Relaxed structures: P4/nmm WO3(001) on Pnma SrCO3(101)

2 cells of WO3(001) on 1 of SrCO3(101), with [100] along [010]; the film is strained by −3.1% and −3.7% in the plane and +3.0% along its normal. The learned potential PET-MAD placed the film on the substrate, for up to three pairs of terminations. DFT then relaxed up to 6 Å on each side of the interface, with the rest of the substrate held and the rest of the film rigid, and the same atoms of each slab alone.

The interface (16 C, 120 O, 16 Sr and 24 W atoms), relaxed in r2SCAN+rVV10:
176
Lattice="5.1074 0 0 0 10.2787 0 0 0 57.6" pbc="T T F"
O 2.699 10.059 6.746
O 4.949 10.053 6.751
C 3.825 0.295 7.067
Sr 1.27 1.914 7.229
O 0.164 4.204 7.574
O 2.385 4.184 7.6
O 3.827 1.422 7.728
C 1.277 4.77 7.849
Sr 1.274 8.334 7.886
O 1.282 5.925 8.457
O 3.829 7.765 8.586
Sr 3.829 5.321 9.369
C 3.829 8.764 9.39
O 1.277 1.886 9.664
O 2.717 9.292 9.77
O 4.94 9.289 9.774
Sr 3.83 1.368 10.329
C 1.278 3.012 10.297
O 2.391 3.546 10.646
O 0.164 3.553 10.634
O 2.717 6.633 11.523
O 4.944 6.63 11.528
C 3.831 7.151 11.908
Sr 1.277 8.806 11.857
O 0.158 0.875 12.394
O 2.395 0.875 12.394
O 3.831 8.241 12.599
Sr 1.277 4.817 12.667
C 1.277 1.408 12.767
O 3.831 4.31 13.449
O 1.277 2.426 13.56
C 3.831 5.328 14.242
Sr 3.831 1.919 14.342
O 1.277 8.774 14.41
O 2.712 5.861 14.614
O 4.949 5.861 14.614
C 1.277 9.864 15.1
Sr 3.831 8.209 15.152
O 0.158 0.116 15.476
O 2.395 0.116 15.476
O 2.712 3.217 16.37
O 4.949 3.217 16.37
C 3.831 3.748 16.745
Sr 1.277 5.403 16.694
O 0.158 7.751 17.231
O 2.395 7.751 17.231
O 3.831 4.838 17.436
Sr 1.277 1.415 17.504
C 1.277 8.283 17.604
O 3.831 0.907 18.286
O 1.277 9.302 18.397
C 3.831 1.925 19.079
O 1.277 5.37 19.247
Sr 3.831 8.794 19.179
O 2.712 2.458 19.452
O 4.949 2.458 19.452
Sr 3.839 4.813 19.967
C 1.279 6.45 19.952
O 0.166 6.974 20.338
O 2.394 6.975 20.327
O 4.962 10.109 21.14
O 2.738 10.055 21.277
Sr 1.286 2 21.522
C 3.861 0.338 21.559
O 2.417 4.353 22.036
O 0.181 4.348 22.053
O 3.863 1.457 22.21
C 1.302 4.835 22.457
Sr 1.269 8.251 22.456
O 1.314 5.771 23.34
O 3.806 7.667 23.277
C 3.793 8.805 23.914
Sr 3.871 5.305 23.971
O 4.864 9.493 24.015
O 1.505 2.41 24.051
O 2.685 9.267 24.371
Sr 3.674 1.359 24.667
C 1.209 3.111 25.089
O 0.023 3.503 25.29
O 2.2 3.376 25.918
O 5.104 6.319 25.945
O 0.415 0.798 26.196
W 5.08 6.117 27.64
O 3.52 1.931 27.785
O 4.057 4.557 27.797
W 0.014 0.918 27.855
O 1.525 5.11 27.984
O 3.521 7.12 28.021
O 4.045 9.623 28
O 1.013 7.701 28.068
O 0.918 2.522 28.228
W 2.514 3.519 28.215
O 1.574 10.211 28.383
W 2.535 8.636 28.556
O 2.674 3.51 29.946
O 5.06 6.028 30.031
O 4.97 0.897 30.069
O 2.621 8.531 30.27
W 5.067 0.886 31.8
W 5.072 6.031 31.759
O 3.555 1.932 32.119
O 1.006 2.41 32.121
O 4.038 4.503 32.126
O 1.482 4.98 32.127
O 3.555 7.071 32.119
O 1.006 7.549 32.121
O 4.038 9.643 32.126
O 1.482 10.119 32.127
W 2.525 3.455 32.466
W 2.525 8.594 32.466
O 5.075 0.907 34.086
O 5.075 6.046 34.086
O 2.507 3.448 34.203
O 2.507 8.587 34.203
W 5.079 0.888 35.821
W 5.079 6.027 35.821
O 3.555 1.932 36.156
O 1.006 2.41 36.158
O 4.038 4.503 36.163
O 1.482 4.98 36.164
O 3.555 7.071 36.156
O 1.006 7.549 36.158
O 4.038 9.643 36.163
O 1.482 10.119 36.164
W 2.525 3.455 36.503
W 2.525 8.594 36.503
O 5.075 0.907 38.123
O 5.075 6.046 38.123
O 2.507 3.448 38.241
O 2.507 8.587 38.241
W 5.079 0.888 39.859
W 5.079 6.027 39.859
O 3.555 1.932 40.193
O 1.006 2.41 40.195
O 4.038 4.503 40.2
O 1.482 4.98 40.201
O 3.555 7.071 40.193
O 1.006 7.549 40.195
O 4.038 9.643 40.2
O 1.482 10.119 40.201
W 2.525 3.455 40.54
W 2.525 8.594 40.54
O 5.075 0.907 42.16
O 5.075 6.046 42.16
O 2.507 3.448 42.278
O 2.507 8.587 42.278
W 5.079 0.888 43.895
W 5.079 6.027 43.895
O 3.555 1.932 44.231
O 1.006 2.41 44.233
O 4.038 4.503 44.237
O 1.482 4.98 44.238
O 3.555 7.071 44.231
O 1.006 7.549 44.233
O 4.038 9.643 44.237
O 1.482 10.119 44.238
W 2.525 3.455 44.577
W 2.525 8.594 44.577
O 5.071 0.889 46.281
O 2.523 3.457 46.31
O 5.071 6.028 46.281
O 2.523 8.596 46.31
W 5.078 0.888 47.991
W 5.078 6.027 47.991
O 3.579 1.909 48.472
O 0.984 2.395 48.456
O 4.059 4.523 48.463
O 1.465 5.005 48.463
O 3.579 7.048 48.472
O 0.984 7.534 48.456
O 4.059 9.663 48.463
O 1.465 10.145 48.463
W 2.525 3.456 48.81
W 2.525 8.595 48.81
O 2.516 3.462 50.493
O 2.516 8.601 50.493

The strained slab of P4/nmm WO3(001) alone (72 O and 24 W atoms), relaxed in r2SCAN+rVV10:
96
Lattice="5.1074 0 0 0 10.2787 0 0 0 38.4" pbc="T T F"
O 0.11 1.051 6.977
O 0.11 6.191 6.977
W 0.115 1.051 8.662
W 0.115 6.19 8.662
O 3.668 2.103 9.015
O 1.162 2.614 9.001
O 4.175 4.625 9.004
O 1.668 5.134 9.003
O 3.668 7.243 9.015
O 1.162 7.753 9.001
O 4.175 9.764 9.004
O 1.668 10.273 9.003
W 2.669 3.62 9.483
W 2.669 8.759 9.483
O 0.119 1.044 11.062
O 0.119 6.183 11.062
O 2.666 3.625 11.205
O 2.666 8.764 11.205
W 0.118 1.048 12.793
W 0.118 6.188 12.793
O 3.703 2.092 13.145
O 1.154 2.57 13.147
O 3.703 7.231 13.145
O 1.154 7.709 13.147
O 1.629 0.001 13.153
O 4.185 4.663 13.152
O 1.629 5.14 13.153
O 4.185 9.803 13.152
W 2.672 3.615 13.491
W 2.672 8.754 13.491
O 0.115 1.067 15.112
O 0.115 6.206 15.112
O 2.654 3.608 15.229
O 2.654 8.747 15.229
W 0.119 1.048 16.847
W 0.119 6.187 16.847
O 1.629 0.001 17.19
O 3.703 2.092 17.182
O 1.154 2.57 17.184
O 4.185 4.663 17.189
O 1.629 5.14 17.19
O 3.703 7.231 17.182
O 1.154 7.709 17.184
O 4.185 9.803 17.189
W 2.672 3.615 17.529
W 2.672 8.754 17.529
O 0.115 1.067 19.149
O 0.115 6.206 19.149
O 2.654 3.608 19.266
O 2.654 8.747 19.266
W 0.119 1.048 20.884
W 0.119 6.187 20.884
O 1.629 0.001 21.227
O 3.703 2.092 21.219
O 1.154 2.57 21.221
O 4.185 4.663 21.226
O 1.629 5.14 21.227
O 3.703 7.231 21.219
O 1.154 7.709 21.221
O 4.185 9.803 21.226
W 2.672 3.615 21.566
W 2.672 8.754 21.566
O 0.115 1.067 23.186
O 0.115 6.206 23.186
O 2.654 3.608 23.303
O 2.654 8.747 23.303
W 0.119 1.048 24.921
W 0.119 6.187 24.921
O 1.629 0.001 25.264
O 3.703 2.092 25.256
O 1.154 2.57 25.258
O 4.185 4.663 25.263
O 1.629 5.14 25.264
O 3.703 7.231 25.256
O 1.154 7.709 25.258
O 4.185 9.803 25.263
W 2.672 3.615 25.603
W 2.672 8.754 25.603
O 0.111 1.049 27.307
O 2.671 3.617 27.335
O 0.111 6.188 27.307
O 2.671 8.756 27.335
W 0.118 1.048 29.016
W 0.118 6.187 29.016
O 1.612 0.026 29.488
O 3.726 2.069 29.497
O 1.131 2.555 29.482
O 4.206 4.683 29.489
O 1.612 5.165 29.488
O 3.726 7.208 29.497
O 1.131 7.694 29.482
O 4.206 9.823 29.489
W 2.672 3.616 29.835
W 2.672 8.755 29.835
O 2.663 3.622 31.519
O 2.663 8.761 31.519
